Relaxed structures: P4/nmm TmOI(001) on Fd-3m ZnAl2O4(100)

2 cells of TmOI(001) on 1 of ZnAl2O4(100), with [1-10] along [011]; the film is strained by +4.6% and +4.6% in the plane and −8.3% along its normal. The learned potential PET-MAD placed the film on the substrate, for up to three pairs of terminations. DFT then relaxed up to 6 Å on each side of the interface, with the rest of the substrate held and the rest of the film rigid, and the same atoms of each slab alone.

The interface (18 Al, 8 I, 44 O, 8 Tm and 9 Zn atoms), relaxed in r2SCAN+rVV10:
87
Lattice="5.7 0 0 0 5.7 0 0 0 48" pbc="T T F"
O 1.222 3.282 6.885
O 4.199 5.044 7.377
Al 5.586 4.091 7.466
Zn 2.373 2.898 8.272
Al 4.188 5.674 9.099
O 5.65 1.139 9.179
O 0.074 4.367 9.24
O 2.756 1.27 9.306
Al 1.321 0.015 9.526
O 2.735 4.435 9.466
Zn 5.686 2.701 10.307
O 4.08 0.008 11.169
O 1.575 0.033 11.313
Al 2.866 1.433 11.331
Al 2.852 4.278 11.331
O 1.579 2.838 11.439
O 4.114 2.848 11.431
Zn 5.621 0 12.345
O 2.85 1.587 13.23
O 2.85 4.113 13.23
Al 1.425 2.85 13.344
Al 4.275 2.85 13.344
O 0 1.587 13.459
O 0 4.113 13.459
Zn 2.85 0 14.352
O 1.263 2.85 15.245
O 4.437 2.85 15.245
Al 0 1.425 15.36
Al 0 4.275 15.36
O 1.263 0 15.474
O 4.437 0 15.474
Zn 2.85 2.85 16.367
O 0 1.263 17.261
O 0 4.437 17.261
Al 1.425 0 17.375
Al 4.275 0 17.375
O 2.85 1.263 17.489
O 2.85 4.437 17.489
Zn 0 2.85 18.383
O 1.587 0 19.276
O 4.113 0 19.276
Al 2.85 1.425 19.39
Al 2.85 4.275 19.39
O 1.587 2.85 19.505
O 4.113 2.85 19.505
Zn 0.001 5.624 20.402
O 2.856 1.579 21.296
O 2.85 4.11 21.306
O 5.694 1.575 21.442
Al 1.428 2.851 21.42
Al 4.273 2.857 21.405
O 0.002 4.076 21.579
Zn 2.951 5.686 22.43
Al 5.676 1.324 23.241
O 1.264 2.745 23.327
O 4.418 2.749 23.379
O 4.534 5.664 23.496
O 1.317 0.053 23.554
Al 5.654 4.197 23.628
Zn 2.831 2.38 24.467
Al 1.534 5.553 25.325
O 0.38 4.27 25.399
O 2.613 1.098 25.849
I 5.525 1.404 26.722
I 3.162 3.994 26.724
Tm 2.874 1.258 28.31
Tm 0.071 4.107 28.389
O 1.484 5.528 29.314
O 1.482 2.687 29.36
O 4.327 2.687 29.383
O 4.324 5.525 29.367
Tm 0.041 1.256 30.33
Tm 2.913 4.107 30.353
I 2.906 1.256 32.192
I 0.056 4.106 32.192
I 0.054 1.256 35.026
I 2.905 4.106 35.026
Tm 2.906 1.259 36.837
Tm 0.056 4.109 36.837
O 1.482 2.685 37.882
O 4.332 2.685 37.881
O 1.482 5.535 37.881
O 4.332 5.535 37.882
Tm 0.059 1.262 38.919
Tm 2.909 4.112 38.919
I 2.906 1.254 40.808
I 0.056 4.104 40.808

The strained slab of P4/nmm TmOI(001) alone (8 I, 8 O and 8 Tm atoms), relaxed in r2SCAN+rVV10:
24
Lattice="5.7 0 0 0 5.7 0 0 0 28" pbc="T T F"
I 0.049 1.231 6.929
I 2.898 4.081 6.929
Tm 2.9 1.236 8.799
Tm 0.05 4.086 8.799
O 1.474 2.66 9.77
O 4.324 2.66 9.77
O 1.474 5.51 9.77
O 4.324 5.51 9.77
Tm 0.05 1.236 10.744
Tm 2.9 4.086 10.744
I 2.898 1.232 12.609
I 0.048 4.082 12.609
I 0.047 1.232 15.442
I 2.897 4.082 15.442
Tm 2.898 1.235 17.253
Tm 0.049 4.085 17.253
O 1.475 2.661 18.298
O 4.325 2.661 18.297
O 1.475 5.511 18.297
O 4.325 5.511 18.298
Tm 0.051 1.238 19.335
Tm 2.901 4.088 19.335
I 2.898 1.23 21.224
I 0.049 4.08 21.224

The interface (18 Al, 8 I, 44 O, 8 Tm and 9 Zn atoms), relaxed in r2SCAN+rVV10:
87
Lattice="5.7 0 0 0 5.7 0 0 0 48" pbc="T T F"
O 1.256 3.025 6.899
O 4.095 4.468 7.408
Al 5.627 3.745 7.574
Zn 2.728 3.066 8.04
O 5.605 1.133 9.077
Al 4.187 5.597 9.136
O 2.794 1.261 9.22
O 0.087 4.39 9.233
Al 1.339 0.062 9.447
O 2.712 4.457 9.464
Zn 5.699 2.673 10.284
O 4.083 0.008 11.14
O 1.557 0.072 11.251
Al 2.865 1.448 11.265
Al 2.824 4.289 11.302
O 1.567 2.847 11.41
O 4.112 2.855 11.392
Zn 5.629 0.003 12.311
O 2.85 1.587 13.192
O 2.85 4.113 13.192
Al 1.425 2.85 13.306
Al 4.275 2.85 13.306
O 0 1.587 13.421
O 0 4.113 13.421
Zn 2.85 0 14.314
O 1.263 2.85 15.207
O 4.437 2.85 15.207
Al 0 1.425 15.322
Al 0 4.275 15.322
O 1.263 0 15.436
O 4.437 0 15.436
Zn 2.85 2.85 16.329
O 0 1.263 17.222
O 0 4.437 17.222
Al 1.425 0 17.337
Al 4.275 0 17.337
O 2.85 1.263 17.452
O 2.85 4.437 17.452
Zn 0 2.85 18.345
O 1.587 0 19.238
O 4.113 0 19.238
Al 2.85 1.425 19.352
Al 2.85 4.275 19.352
O 1.587 2.85 19.467
O 4.113 2.85 19.467
Zn 0.001 0.076 20.363
O 2.851 1.591 21.269
O 2.856 4.121 21.259
Al 1.428 2.849 21.382
Al 4.273 2.843 21.368
O 5.694 4.125 21.403
O 0.003 1.624 21.54
Zn 2.951 0.014 22.392
Al 5.675 4.375 23.203
O 4.418 2.949 23.342
O 1.264 2.955 23.289
O 4.533 0.035 23.459
O 1.317 5.645 23.517
Al 5.654 1.502 23.59
Zn 2.831 3.321 24.432
Al 1.533 0.146 25.289
O 0.378 1.429 25.36
O 2.611 4.601 25.814
I 3.158 1.707 26.698
I 5.524 4.298 26.696
Tm 2.87 4.444 28.285
Tm 0.067 1.594 28.367
O 1.48 0.173 29.291
O 4.32 0.175 29.343
O 1.478 3.014 29.336
O 4.322 3.014 29.359
Tm 2.908 1.594 30.329
Tm 0.037 4.445 30.307
I 0.052 1.594 32.169
I 2.902 4.444 32.169
I 2.901 1.595 35.002
I 0.051 4.445 35.002
Tm 0.052 1.597 36.813
Tm 2.902 4.447 36.813
O 1.479 0.173 37.858
O 4.328 0.173 37.857
O 1.478 3.023 37.857
O 4.329 3.023 37.858
Tm 2.905 1.6 38.895
Tm 0.055 4.45 38.895
I 0.052 1.592 40.784
I 2.902 4.442 40.784
